Relaxed structures from a DFT study of CO2 adsorbed on bare monoclinic HfO2(-111)

They can include metastable forms and reference structures, such as a clean host or a free molecule. Learned potentials proposed many of the starting structures, and made any amorphous part.

A slab (CHf36O74), relaxed in r2SCAN+rVV10 with the first 36 atoms held:
111
Lattice="11.8704 0 0 -4.9449 11.0328 0 0 0 26" pbc="T T F"
O 7.925 3.174 5
O 2.319 6.852 5
O -3.286 10.529 5
O 10.59 0.415 5.448
O 4.985 4.093 5.448
O -0.62 7.771 5.448
O 4.385 0.5 5.553
O -1.22 4.177 5.553
O 5.045 7.855 5.553
O 8.164 0.628 5.949
Hf 9.442 2.306 5.904
O 2.559 4.306 5.949
Hf 3.837 5.984 5.904
O -3.046 7.983 5.949
Hf -1.768 9.662 5.904
O 1.771 1.988 6.135
O 8.036 5.665 6.135
O 2.431 9.343 6.135
Hf 3.791 2.556 6.16
Hf -1.815 6.234 6.16
Hf 4.451 9.911 6.16
Hf 6.25 0.095 6.445
Hf 0.579 0.316 6.425
Hf 0.645 3.773 6.445
Hf 6.844 3.994 6.425
Hf 6.91 7.45 6.445
Hf 1.239 7.671 6.425
O 5.826 2.099 6.943
O 0.221 5.776 6.943
O 6.486 9.454 6.943
O -0.571 2.208 7.154
O 5.695 5.886 7.154
O 0.089 9.564 7.154
O 8.513 3.061 7.492
O 2.908 6.738 7.492
O -2.697 10.416 7.492
O 3.734 2.888 8.13
O -1.88 6.542 8.125
O 4.392 10.238 8.136
O 6.639 0.171 8.503
O 1.024 3.842 8.505
O 7.288 7.541 8.49
O 0.228 0.27 8.732
O 6.493 3.937 8.73
O 0.892 7.62 8.727
Hf 5.482 2.025 9.034
Hf -0.105 5.7 9.048
Hf 6.138 9.377 9.034
O 4.226 0.427 9.218
O 4.871 7.789 9.224
Hf -0.302 2.238 9.312
O -1.378 4.102 9.279
Hf 5.987 5.921 9.266
Hf 0.379 9.587 9.275
O 9.62 1.666 9.543
Hf 8.532 3.528 9.491
Hf 2.923 7.193 9.523
O -1.58 9.042 9.524
Hf -2.668 10.874 9.463
O 4.056 5.349 9.562
Hf 2.774 3.79 9.739
Hf -2.841 7.445 9.725
Hf 8.37 0.065 9.753
O 1.782 1.83 10.041
O 8.03 5.509 10.038
O 2.429 9.176 10.066
O 7.22 1.913 10.288
O 1.635 5.594 10.268
O -3.991 9.285 10.272
O 4.525 2.894 10.638
O -1.079 6.677 10.582
O 5.201 10.274 10.652
O 6.01 6.42 11.264
O 0.383 9.989 11.303
O -0.304 2.496 11.369
O 8.834 3.549 11.626
O -2.396 10.921 11.586
O 3.156 7.205 11.673
O 2.421 3.639 11.81
O -3.18 7.368 11.809
O 3.088 11.012 11.845
Hf 1.515 1.685 12.185
Hf 7.596 1.97 12.341
Hf 7.635 5.476 12.333
Hf -3.605 9.356 12.336
O -0.056 5.041 12.358
Hf 2.065 9.073 12.365
Hf 1.967 5.597 12.467
Hf 4.475 3.216 12.61
O 6.498 3.772 12.613
Hf -1.153 6.863 12.562
Hf 5.141 10.573 12.625
O 0.266 0.133 12.77
O 5.71 1.446 12.846
O 0.856 7.381 12.775
O 6.352 8.835 12.795
Hf -1.339 3.506 12.865
Hf 5.052 7.135 12.853
Hf -0.514 10.782 12.895
O 3.994 5.235 13.117
O -1.749 8.973 13.213
O 3.284 1.638 13.289
O 9.476 1.603 13.254
O -2.384 5.38 13.273
O 3.938 9.031 13.315
O 0.595 2.714 13.812
O 6.589 6.3 13.762
O 1.002 9.931 13.787
C 0.59 3.89 14.445
O 1.612 4.64 14.413
O -0.558 4.194 14.879
